Relaxed point defects in HfZr3C4 (Pm-3m)

Each is one defect in a periodic cell, named by the atoms that it adds and removes. Nearby atoms may have rearranged, and its site needn't be the most stable one. Unless it was free, the lattice is the bulk crystal's, which may come from another functional.

Si in place of one Hf atom (C32Hf7SiZr24), relaxed in r2SCAN:
64
Lattice="9.3877 0 0 0 9.3877 0 0 0 9.3877" pbc="T T T"
C 2.224 0.031 0.03
C 6.934 0.001 0
C 0.033 2.222 0.03
Zr 7.038 2.305 0.001
Zr 2.383 2.382 0.006
C 0.002 6.932 0
Zr 2.306 7.036 0.001
Si 0.34 0.338 0.337
C 0.033 0.031 2.222
Zr 7.038 0.002 2.304
C 7.046 2.344 2.343
C -0.001 4.685 2.345
C 4.7 4.698 2.346
Zr 7.041 4.691 2.341
Zr 0.003 7.036 2.304
C 2.345 7.044 2.343
Zr 4.693 7.039 2.341
C 7.053 7.051 2.328
C 4.687 9.385 2.345
Zr 2.383 0.007 2.381
Zr 0.009 2.382 2.381
C 2.366 2.364 2.364
Zr 4.699 2.352 2.351
Zr 2.354 4.697 2.351
C -0.001 2.345 4.685
C 4.7 2.347 4.697
Zr 7.041 2.341 4.691
Zr 2.354 2.352 4.697
C 2.349 4.698 4.697
Hf 4.701 4.699 4.698
C 7.044 4.695 4.694
Hf 9.385 4.704 4.703
Zr 2.343 7.039 4.691
C 4.696 7.042 4.694
Zr 7.047 7.046 4.684
C 9.386 7.04 4.671
C 2.347 9.385 4.685
Hf 4.706 9.384 4.703
C 7.041 9.384 4.671
Hf 9.386 9.384 4.676
C 0.002 0.001 6.931
Zr 2.306 0.002 7.035
Zr 0.003 2.305 7.035
C 2.345 2.344 7.044
Zr 4.693 2.341 7.039
Zr 2.343 4.691 7.039
C 4.696 4.695 7.042
Zr 7.047 4.685 7.045
C 9.386 4.672 7.039
Zr 4.687 7.046 7.045
C 7.052 7.051 7.05
C 4.673 9.384 7.039
C 7.053 2.328 7.051
C 2.33 7.051 7.051
Zr 9.383 7.061 7.061
Zr 7.063 9.382 7.061
C 4.687 2.345 9.385
C 2.347 4.685 9.385
Hf 4.706 4.704 9.383
C 7.041 4.672 9.384
Hf 9.386 4.677 9.383
C 4.673 7.04 9.384
Zr 7.063 7.061 9.381
Hf 4.678 9.384 9.383

Si in place of one Zr atom (C32Hf8SiZr23), relaxed in r2SCAN:
64
Lattice="9.3877 0 0 0 9.3877 0 0 0 9.3877" pbc="T T T"
C 2.331 0.01 0.009
Hf 4.688 0.007 0.006
C 7.054 0.01 0.009
Hf 9.384 0.024 0.024
C 4.678 2.344 0.001
Zr 7.066 2.342 0.022
C 2.344 4.689 0.003
Hf 4.693 4.687 -0.001
C 7.053 4.676 0.009
C -0.001 7.021 0.002
C 4.697 7.042 0.001
Zr 7.048 7.033 0.004
C 4.678 0.002 2.343
Zr 7.066 0.023 2.341
Zr 4.677 2.343 2.342
C 6.965 2.351 2.35
C 4.688 4.692 2.344
Zr 7.04 4.653 2.347
C 2.346 7.034 2.344
C 7.045 7.023 2.343
Zr 9.386 7.023 2.342
Zr 4.704 7.051 2.343
C 0.005 9.32 2.35
Zr 2.306 9.387 2.348
C 2.213 2.377 2.376
C 0.03 4.557 2.375
Zr 2.376 4.72 2.352
Si 0.311 2.655 2.654
C 0.03 2.376 4.557
C 2.345 0.003 4.689
Hf 4.693 0 4.687
C 7.053 0.01 4.676
C 4.688 2.345 4.691
Zr 7.04 2.348 4.652
Zr 2.376 2.352 4.719
Hf 0.007 4.72 4.719
C 2.363 4.707 4.706
Hf 4.698 4.697 4.697
C 7.046 4.69 4.689
C 0 7.031 4.69
Zr 2.352 7.043 4.696
C 4.7 7.045 4.693
Zr 7.042 7.038 4.687
Hf 0.003 9.383 4.651
C -0.001 0.002 7.021
Zr 2.343 0 7.038
C 4.697 0.002 7.041
Zr 7.048 0.005 7.033
C 2.346 2.345 7.033
Zr 4.704 2.344 7.05
C 7.045 2.344 7.022
Zr 9.386 2.342 7.022
C 0 4.691 7.03
Zr 2.352 4.697 7.042
C 4.7 4.694 7.044
Zr 7.042 4.688 7.037
C 2.349 7.045 7.044
Zr 4.7 7.045 7.045
C 7.045 7.042 7.041
Zr 9.387 7.05 7.049
C 0.005 2.35 9.319
Zr 2.306 2.348 9.386
Hf 0.003 4.652 9.383
Zr 2.343 7.039 9.387

Si in place of one C atom (C31Hf8SiZr24), relaxed in r2SCAN:
64
Lattice="9.3877 0 0 0 9.3877 0 0 0 9.3877" pbc="T T T"
Si 2.347 0 0
Hf 4.833 0 0
C 7.041 0 0
Hf 9.248 0 0
C 4.714 2.367 0
Zr 7.041 2.373 0
C 9.367 2.367 0
Zr 2.347 2.479 0
C 2.347 4.694 0
Hf 4.722 4.694 0
C 7.041 4.694 0
Hf 9.36 4.694 0
Zr 2.347 6.909 0
C 4.714 7.021 0
Zr 7.041 7.014 0
C 9.367 7.021 0
C 4.714 0 2.367
Zr 7.041 0 2.373
C 9.367 0 2.367
C 2.347 2.365 2.365
Zr 4.698 2.351 2.351
C 7.041 2.354 2.354
Zr 9.384 2.351 2.351
Zr 2.347 4.694 2.373
C 4.7 4.694 2.353
Zr 7.041 4.694 2.356
C 9.382 4.694 2.353
C 2.347 7.023 2.365
Zr 4.698 7.037 2.351
C 7.041 7.034 2.354
Zr 9.384 7.037 2.351
Zr 2.347 0 2.479
C 2.347 0 4.694
Hf 4.722 0 4.694
C 7.041 0 4.694
Hf 9.36 0 4.694
Zr 2.347 2.373 4.694
C 4.7 2.353 4.694
Zr 7.041 2.356 4.694
C 9.382 2.353 4.694
C 2.347 4.694 4.694
Hf 4.703 4.694 4.694
C 7.041 4.694 4.694
Hf 9.379 4.694 4.694
Zr 2.347 7.015 4.694
C 4.7 7.035 4.694
Zr 7.041 7.032 4.694
C 9.382 7.035 4.694
Zr 2.347 0 6.909
C 4.714 0 7.021
Zr 7.041 0 7.014
C 9.367 0 7.021
C 2.347 2.365 7.023
Zr 4.698 2.351 7.037
C 7.041 2.354 7.034
Zr 9.384 2.351 7.037
Zr 2.347 4.694 7.015
C 4.7 4.694 7.035
Zr 7.041 4.694 7.032
C 9.382 4.694 7.035
C 2.347 7.023 7.023
Zr 4.698 7.037 7.037
C 7.041 7.034 7.034
Zr 9.384 7.037 7.037
